Relaxed surfaces of CsZr3Hf6N12 (P-31m)

Miller indices refer to the conventional cell with roughly a = 5.7 Å, c = 13.3 Å. A slab's termination, or an adsorbate's site, needn't be the most stable one. Unless it was free, the lattice is the bulk crystal's, which may come from another functional.

A (0001) slab (2 Cs, 12 Hf, 24 N and 6 Zr atoms), relaxed in r2SCAN:
44
Lattice="5.8898 0 0 0 10.2014 0 0 0 29.5278" pbc="T T F"
Cs 0.012 0 8.455
N 1.929 0 11.022
N 4.922 1.654 11.013
N 4.922 8.548 11.013
N 1.964 3.386 11.071
N 4.898 5.101 11.064
N 1.964 6.815 11.071
Hf 3.935 3.385 11.612
Hf 0.981 5.101 11.618
Hf 3.935 6.817 11.612
Hf 3.897 0 11.678
Hf 0.981 1.706 11.69
Hf 0.981 8.495 11.69
N 3.933 3.383 13.643
N 0.978 5.101 13.648
N 3.933 6.819 13.643
N 3.931 0 13.69
N 0.974 1.681 13.7
N 0.974 8.521 13.7
Zr 5.885 3.401 14.748
Zr 2.943 5.101 14.716
Zr 5.885 6.8 14.748
Zr 0.001 0 14.812
Zr 2.949 1.7 14.779
Zr 2.949 8.502 14.779
N 1.971 3.42 15.828
N 4.903 5.101 15.838
N 1.971 6.781 15.828
N 1.967 0 15.88
N 4.902 1.718 15.885
N 4.902 8.483 15.885
Hf 1.964 3.394 17.838
Hf 4.937 5.101 17.85
Hf 1.964 6.807 17.838
Hf 1.964 0 17.91
Hf 4.9 1.716 17.915
Hf 4.9 8.486 17.915
N 3.937 0 18.463
N 0.981 1.715 18.457
N 3.913 3.447 18.514
N 1.016 5.101 18.506
N 3.913 6.754 18.514
N 0.981 8.487 18.457
Cs 2.933 5.101 21.073

A (2-1-13) slab (5 Cs, 30 Hf, 60 N and 15 Zr atoms), relaxed in r2SCAN with the first 38 atoms held:
110
Lattice="10.2014 0 0 5.1007 15.8403 0 0 0 28.3128" pbc="T T F"
N 5.101 9.457 12.064
N 8.504 9.459 12.06
N 11.899 9.459 12.06
N 6.78 15.111 12.297
N 10.201 15.09 12.328
N 13.623 15.111 12.297
Hf 5.101 14.034 12.79
Hf 8.488 14.047 12.77
Hf 11.915 14.047 12.77
Cs 10.201 2.172 13.079
Hf 3.387 6.136 13.387
Hf 6.815 6.136 13.387
Hf 10.201 6.149 13.367
N 5.101 5.093 13.829
N 1.679 5.072 13.86
N 8.523 5.072 13.86
N 6.798 10.724 14.097
N 10.201 10.727 14.093
N 13.604 10.724 14.097
Zr 5.101 9.27 14.301
Zr 8.501 9.27 14.301
Zr 11.902 9.27 14.301
N 3.403 7.817 14.505
N 6.798 7.817 14.505
N 10.201 7.814 14.508
N 8.523 13.468 14.742
N 11.88 13.468 14.742
N 5.101 13.448 14.772
Hf 6.815 12.404 15.215
Hf 10.201 12.391 15.234
Hf 13.588 12.404 15.215
Cs 5.101 0.529 15.523
Hf 1.714 4.494 15.831
Hf 5.101 4.507 15.812
Hf 8.488 4.494 15.831
N 3.422 3.43 16.304
N 6.78 3.43 16.304
N 10.201 3.451 16.274
Hf 10.201 9.48 8.395
Cs 10.201 3.196 8.458
Hf 3.377 9.416 8.521
Hf 6.824 9.416 8.521
N 5.101 8.392 8.88
N 8.556 8.426 8.924
N 11.847 8.426 8.924
N 10.201 13.805 9.372
N 6.803 13.852 9.397
N 13.6 13.852 9.397
N 6.797 11.022 9.617
N 10.201 10.974 9.632
N 13.606 11.022 9.617
Zr 5.101 12.672 9.582
Zr 8.486 12.657 9.566
Zr 11.917 12.657 9.566
N 3.424 0.91 9.999
N 6.778 0.91 9.999
N 10.201 0.945 10.028
Hf 10.201 15.71 10.27
Hf 6.817 15.766 10.273
Hf 13.585 15.766 10.273
Cs 5.101 3.466 10.464
Hf 5.101 7.804 10.869
Hf 8.492 7.794 10.885
Hf 11.91 7.794 10.885
N 3.407 6.773 11.43
N 6.795 6.773 11.43
N 10.201 6.796 11.417
N 5.101 12.317 11.663
N 8.497 12.32 11.66
N 11.905 12.32 11.66
Zr 6.8 10.853 11.819
Zr 10.201 10.876 11.835
Zr 13.603 10.853 11.819
N 5.101 9.137 16.514
N 8.499 9.142 16.518
N 11.904 9.142 16.518
Zr 3.4 7.698 16.762
Zr 6.801 7.698 16.762
Zr 10.201 7.696 16.763
N 8.496 6.25 16.921
N 11.907 6.25 16.921
N 5.101 6.251 16.915
N 10.201 11.746 17.181
N 6.798 11.772 17.174
N 13.605 11.772 17.174
Hf 5.101 10.773 17.717
Hf 8.498 10.779 17.734
Hf 11.905 10.779 17.734
Hf 3.382 2.785 18.347
Hf 6.819 2.785 18.347
Hf 10.201 2.858 18.323
N 5.101 1.826 18.504
N 1.657 1.83 18.624
N 8.544 1.83 18.624
N 10.201 7.596 18.946
Cs 5.101 15.094 18.897
Zr 5.101 5.888 19.008
Zr 8.492 5.914 19.024
Zr 11.911 5.914 19.024
N 3.406 7.576 18.955
N 6.796 7.576 18.955
N 3.396 4.733 19.188
N 6.805 4.733 19.188
N 10.201 4.776 19.206
N 5.101 10.117 19.679
N 8.502 10.103 19.688
N 11.901 10.103 19.688
Hf 3.403 9.101 20.152
Hf 6.799 9.101 20.152
Hf 10.201 9.099 20.168

A (10-11) slab (3 Cs, 18 Hf, 36 N and 9 Zr atoms), relaxed in r2SCAN with the first 32 atoms held:
66
Lattice="5.8898 0 0 2.9449 14.1025 0 0 0 31.7794" pbc="T T F"
N 0.969 0.395 12.513
Zr 2.945 10.413 12.729
N 1.976 6.328 12.945
N 4.905 11.432 13.125
Hf 3.934 6.893 13.202
N 3.925 8.78 13.917
Hf 4.924 13.313 13.855
N 6.896 13.891 14.079
Zr 5.89 9.798 14.315
N 4.921 5.697 14.57
N 7.855 10.818 14.707
Hf 6.879 6.287 14.762
Cs 5.89 2.439 15.107
N 6.87 8.163 15.507
Hf 7.845 12.693 15.452
N 3.914 13.283 15.644
Zr 2.945 9.183 15.9
N 1.939 5.09 16.136
N 4.91 10.201 16.297
Hf 3.911 5.668 16.36
Hf 4.9 12.088 17.012
N 3.929 7.549 17.089
N 6.859 12.653 17.269
Zr 5.89 8.568 17.485
N 4.921 4.483 17.701
N 7.85 9.587 17.88
Hf 6.879 5.048 17.957
Hf 7.869 11.468 18.61
N 6.87 6.935 18.672
N 3.951 12.046 18.834
Zr 2.945 7.953 19.07
N 1.976 3.853 19.326
N 5.027 8.26 8.344
Hf 6.882 8.789 8.399
N 7.051 10.572 9.203
N 1.965 7.599 9.732
Zr 2.95 11.526 9.812
N 4.734 12.614 9.941
Hf 3.956 8.121 9.983
Cs 4.75 3.786 10.285
Hf 2.059 0.321 10.771
N 3.921 10.012 10.786
N 3.892 1.028 10.951
Zr 5.871 11.155 11.02
N 4.908 6.94 11.409
N 7.886 12.016 11.536
Hf 6.882 7.508 11.553
Hf 7.815 13.976 12.224
N 6.894 9.361 12.367
N 4.889 8.995 19.436
Hf 3.962 4.398 19.543
Hf 4.909 10.849 20.242
Cs 3.466 0.607 20.258
N 3.893 6.352 20.256
N 6.879 11.416 20.391
N 4.933 3.255 20.814
Zr 5.894 7.233 20.779
N 1.969 8.357 21.007
Hf 0.878 3.936 21.053
N 7.026 5.755 21.844
Hf 7.832 10.249 21.826
Zr 2.93 6.837 21.979
N 3.944 10.739 22.06
N 4.716 7.778 22.593
Hf 4.902 9.56 23.405
N 6.764 10.05 23.458

A (10-11) slab (5 Cs, 30 Hf, 60 N and 15 Zr atoms), relaxed in r2SCAN with the first 32 atoms held:
110
Lattice="5.8898 0 0 2.9449 14.1025 0 0 0 41.2902" pbc="T T F"
N 6.859 12.653 17.269
Zr 5.89 8.568 17.485
N 4.921 4.483 17.701
N 7.85 9.587 17.88
Hf 6.879 5.048 17.957
Hf 7.869 11.468 18.61
N 6.87 6.935 18.672
N 3.951 12.046 18.834
Zr 2.945 7.953 19.07
N 1.976 3.853 19.326
Hf 3.934 4.443 19.517
N 4.91 8.973 19.463
Cs 2.945 0.594 19.862
Hf 4.9 10.848 20.208
N 3.925 6.318 20.262
N 6.859 11.438 20.399
Zr 5.89 7.338 20.655
N 4.883 3.245 20.891
Hf 0.966 3.823 21.115
N 1.965 8.356 21.053
N 6.874 5.704 21.845
Hf 7.845 10.243 21.768
N 3.914 10.808 22.024
Zr 2.945 6.723 22.24
N 1.976 2.638 22.456
N 4.905 7.742 22.635
Hf 3.934 3.203 22.713
N 3.925 5.09 23.428
Hf 4.924 9.623 23.365
N 6.896 10.201 23.589
Zr 5.89 6.108 23.825
N 4.921 2.008 24.081
N 5.005 8.335 8.346
Hf 6.862 8.858 8.403
N 7.023 10.613 9.25
N 1.942 7.643 9.721
Zr 2.933 11.516 9.893
N 4.694 12.62 9.947
Hf 3.936 8.152 9.983
Cs 4.987 3.71 10.352
Hf 2.073 0.308 10.806
N 3.898 1.056 10.949
N 3.92 10.007 10.854
Zr 5.849 11.226 11.076
N 4.894 6.937 11.382
Hf 6.859 7.53 11.535
N 7.892 12.011 11.624
Hf 7.79 13.993 12.24
N 6.88 9.356 12.405
N 0.926 0.495 12.518
Zr 2.934 10.376 12.839
N 1.942 6.361 12.931
Hf 3.914 6.861 13.165
N 4.88 11.393 13.219
Hf 4.944 13.36 13.78
N 3.917 8.727 13.953
N 6.897 13.923 14.139
Zr 5.886 9.807 14.26
N 4.903 5.688 14.555
Hf 6.865 6.28 14.745
N 7.847 10.805 14.765
Cs 5.949 2.405 15.066
N 6.87 8.132 15.535
Hf 7.856 12.719 15.451
N 3.934 13.274 15.62
Zr 2.945 9.163 15.923
N 1.937 5.097 16.133
N 4.891 10.193 16.331
Hf 3.91 5.652 16.35
Hf 4.9 12.097 17
N 3.925 7.532 17.092
N 1.966 7.144 24.21
Hf 0.99 2.583 24.288
Cs 2.992 12.811 24.815
N 0.994 4.484 24.971
Hf 1.964 9.015 24.966
N 3.927 9.583 25.163
Zr 2.948 5.515 25.388
N 1.927 1.408 25.676
N 4.903 6.56 25.777
Hf 3.905 1.954 25.872
N 3.928 3.873 26.541
Hf 4.913 8.424 26.567
N 6.883 8.962 26.773
Zr 5.89 4.868 27.045
N 4.917 0.765 27.156
N 1.971 5.937 27.348
Hf 0.967 1.322 27.538
N 1.002 3.284 28.095
Hf 1.984 7.795 28.147
N 3.957 8.322 28.382
Zr 2.95 4.3 28.47
N 2.001 0.106 28.853
N 4.896 5.312 28.904
Hf 3.98 0.685 29.041
N 3.884 2.666 29.681
Hf 4.92 7.138 29.777
N 6.882 7.727 29.921
Cs 6.371 11.038 30.048
Zr 5.907 3.483 30.244
N 7.862 13.643 30.339
N 1.967 4.676 30.448
Hf 0.851 0.274 30.544
Hf 1.951 6.529 31.333
N 1.159 2.078 31.367
Zr 2.94 3.158 31.41
N 3.951 7.02 31.588
N 4.731 4.059 32.058
Hf 4.911 5.813 32.913
N 6.772 6.305 32.963

A (2-1-12) slab (4 Cs, 24 Hf, 48 N and 12 Zr atoms), relaxed in r2SCAN:
88
Lattice="10.2014 0 0 0 14.4067 0 0 0 25.3461" pbc="T T F"
Cs 0 5.503 7.817
Hf 3.394 10.048 8.196
Hf 6.807 10.048 8.196
Hf 0 10.059 8.188
N 0 0.078 8.474
N 3.395 0.094 8.454
N 6.807 0.094 8.454
N 1.656 3.053 8.622
N 8.546 3.053 8.622
N 5.101 3.033 8.703
N 1.689 9.111 8.806
N 5.101 9.141 8.816
N 8.512 9.111 8.806
Zr 1.703 13.377 8.835
Zr 5.101 13.396 8.836
Zr 8.499 13.377 8.835
Hf 3.374 2.124 9.011
Hf 6.828 2.124 9.011
Hf 0 2.085 9.092
N 0 11.737 9.147
N 3.398 11.74 9.139
N 6.803 11.74 9.139
Hf 1.701 8.771 10.858
Hf 5.101 8.798 10.862
Hf 8.5 8.771 10.858
N 5.101 13.403 10.946
N 1.706 13.395 10.952
N 8.495 13.395 10.952
N 3.408 1.795 11.142
N 6.794 1.795 11.142
Cs 5.101 4.802 11.118
N 0 1.76 11.217
Zr 0 11.978 11.348
Zr 3.399 11.986 11.347
Zr 6.803 11.986 11.347
N 0 7.873 11.523
N 3.408 7.86 11.512
N 6.793 7.86 11.512
Hf 1.717 0.889 11.787
Hf 5.101 0.898 11.775
Hf 8.484 0.889 11.787
N 1.703 10.592 11.777
N 5.101 10.606 11.786
N 8.498 10.592 11.777
Hf 0 7.489 13.571
Hf 3.384 7.498 13.559
Hf 6.818 7.498 13.559
N 0 12.187 13.56
N 3.397 12.202 13.569
N 6.804 12.202 13.569
N 1.693 0.527 13.834
N 5.101 0.514 13.823
N 8.509 0.527 13.834
Zr 1.702 10.808 13.999
Zr 5.101 10.815 13.998
Zr 8.499 10.808 13.999
N 5.101 6.627 14.129
Cs 0 3.585 14.229
N 1.693 6.592 14.204
N 8.508 6.592 14.204
N 0 9.391 14.4
N 3.395 9.398 14.394
N 6.807 9.398 14.394
Hf 0 13.995 14.484
Hf 3.4 14.023 14.488
Hf 6.802 14.023 14.488
N 1.702 11.054 16.207
N 5.101 11.057 16.199
N 8.499 11.054 16.207
Hf 1.727 6.263 16.335
Hf 5.101 6.302 16.254
Hf 8.474 6.263 16.335
Zr 0 9.398 16.51
Zr 3.398 9.417 16.511
Zr 6.803 9.417 16.511
N 0 13.653 16.53
N 3.411 13.683 16.54
N 6.79 13.683 16.54
N 0 5.354 16.643
N 3.445 5.334 16.724
N 6.756 5.334 16.724
N 1.706 8.293 16.892
N 5.101 8.309 16.872
N 8.495 8.293 16.892
Hf 1.706 12.746 17.15
Hf 5.101 12.735 17.158
Hf 8.495 12.746 17.15
Cs 5.101 2.884 17.529

A (10-12) slab (3 Cs, 18 Hf, 36 N and 9 Zr atoms), relaxed in r2SCAN with the first 38 atoms held:
66
Lattice="5.8898 0 0 0 16.6413 0 0 0 31.6661" pbc="T T F"
N 3.925 5.357 12.474
N 4.905 8.124 12.473
Hf 0.989 2.727 12.572
N 3.914 11.237 12.763
Zr 0 6.219 13.146
N 1.939 1.187 13.546
Hf 4.924 9.719 13.71
N 0.98 4.311 13.822
N 1.965 7.084 13.814
Hf 3.911 1.676 13.926
N 1.006 10.208 14.09
Zr 2.945 5.176 14.49
N 4.921 0.158 14.873
Hf 1.955 8.668 15.064
N 3.929 3.27 15.163
N 4.91 6.038 15.162
Hf 0.989 0.625 15.28
N 3.914 9.179 15.416
Zr 0 4.134 15.833
Cs 2.945 12.455 15.833
N 1.976 15.73 16.25
Hf 4.9 7.642 16.386
N 0.98 2.23 16.504
N 1.96 4.997 16.503
Hf 3.934 16.241 16.602
N 0.969 8.11 16.793
Zr 2.945 3.092 17.176
N 4.883 14.701 17.576
Hf 1.979 6.592 17.74
N 4.91 3.957 17.844
N 3.925 1.184 17.852
Hf 0.966 15.191 17.956
N 3.951 7.081 18.12
Zr 0 2.049 18.52
N 1.976 13.672 18.903
Hf 4.9 5.541 19.094
N 0.985 0.144 19.193
N 1.965 2.911 19.192
N 2.067 5.526 8.338
Hf 3.929 5.962 8.51
N 4.877 4.455 9.464
Hf 0.99 4.834 9.829
N 4.107 7.424 9.823
Zr 0.001 8.147 10.681
N 1.947 3.361 10.9
N 1.798 9.126 11.115
Hf 3.92 3.793 11.169
N 0.952 6.409 11.174
Zr 2.93 7.381 11.69
N 4.89 2.323 12.248
Cs 4.9 14.04 12.267
Hf 2.067 10.655 12.372
Hf 3.822 14.254 19.294
N 1 5.945 19.418
Cs 0.99 10.869 19.399
Zr 2.959 0.887 19.976
N 4.938 1.859 20.492
Hf 1.969 4.475 20.497
N 4.092 15.784 20.552
N 3.943 4.907 20.766
Zr 5.888 0.121 20.985
N 1.783 0.844 21.843
Hf 4.9 3.434 21.837
N 1.012 3.813 22.202
Hf 1.961 2.306 23.156
N 3.823 2.742 23.328

A (10-12) slab (5 Cs, 30 Hf, 60 N and 15 Zr atoms), relaxed in r2SCAN with the first 38 atoms held:
110
Lattice="5.8898 0 0 0 16.6413 0 0 0 39.7259" pbc="T T F"
N 0.98 2.23 16.504
N 1.96 4.997 16.503
Hf 3.934 16.241 16.602
N 0.969 8.11 16.793
Zr 2.945 3.092 17.176
N 4.883 14.701 17.576
Hf 1.979 6.592 17.74
N 4.91 3.957 17.844
N 3.925 1.184 17.852
Hf 0.966 15.191 17.956
N 3.951 7.081 18.12
Zr 0 2.049 18.52
N 1.976 13.672 18.903
Hf 4.9 5.541 19.094
N 0.985 0.144 19.193
N 1.965 2.911 19.192
Hf 3.934 14.14 19.31
N 0.969 6.052 19.446
Zr 2.945 1.007 19.863
Cs 0 9.328 19.863
N 4.921 12.604 20.28
Hf 1.955 4.516 20.416
N 4.905 1.871 20.533
N 3.925 15.744 20.534
Hf 0.989 13.114 20.632
N 3.914 4.983 20.823
Zr 0 16.606 21.206
N 1.939 11.574 21.606
Hf 4.924 3.465 21.77
N 1.965 0.83 21.874
N 0.98 14.699 21.882
Hf 3.911 12.064 21.986
N 1.006 3.954 22.15
Zr 2.945 15.564 22.55
N 4.921 10.545 22.933
Hf 1.955 2.414 23.124
N 3.929 13.658 23.223
N 4.91 16.426 23.222
N 2.067 5.622 8.384
Hf 3.927 6.064 8.565
N 4.879 4.533 9.484
Hf 0.992 4.909 9.866
N 4.102 7.494 9.905
Zr 0.008 8.163 10.781
N 1.943 3.391 10.896
Hf 3.916 3.831 11.16
N 1.79 9.186 11.154
N 0.979 6.436 11.252
Zr 2.929 7.495 11.783
N 4.881 2.321 12.193
Hf 0.969 2.718 12.533
N 3.946 5.35 12.52
Hf 2.068 10.663 12.483
Cs 4.955 14.089 12.482
N 4.944 8.149 12.578
N 3.853 11.376 12.991
Zr 5.876 6.169 13.238
N 1.952 1.221 13.565
N 0.967 4.291 13.831
Hf 4.862 9.851 13.772
Hf 3.924 1.68 13.882
N 1.95 7.053 13.91
N 0.96 10.313 14.175
Zr 2.94 5.212 14.431
N 4.911 0.15 14.871
Hf 1.965 8.731 15.049
N 3.936 3.237 15.177
N 4.9 6.029 15.201
Hf 0.984 0.622 15.255
N 3.909 9.208 15.513
Zr 5.887 4.113 15.837
Cs 2.794 12.315 15.99
N 1.972 15.743 16.251
Hf 4.904 7.664 16.399
Hf 0.986 10.991 23.327
N 3.918 2.913 23.475
Cs 3.096 6.341 23.736
Zr 0.003 14.543 23.889
N 1.981 9.448 24.213
Hf 4.905 1.392 24.471
N 0.989 12.627 24.524
N 1.954 15.418 24.549
Hf 3.925 9.925 24.677
N 0.978 1.864 24.855
Zr 2.95 13.444 25.295
N 4.93 8.343 25.551
Hf 1.966 0.334 25.844
N 3.94 11.603 25.816
N 4.923 14.365 25.895
Hf 1.028 8.804 25.954
N 3.938 0.793 26.161
Zr 0.014 12.486 26.488
N 2.037 7.28 26.735
N 0.946 10.507 27.148
Cs 0.934 4.567 27.244
Hf 3.822 7.992 27.242
N 1.944 13.305 27.206
Hf 4.921 15.938 27.192
N 1.009 16.334 27.533
Zr 2.96 11.16 27.943
N 4.911 12.22 28.474
N 4.1 9.47 28.571
Hf 1.974 14.825 28.566
N 3.947 15.264 28.83
Zr 5.882 10.492 28.945
N 1.788 11.162 29.821
Hf 4.898 13.746 29.86
N 1.01 14.123 30.242
Hf 1.963 12.591 31.161
N 3.823 13.033 31.342
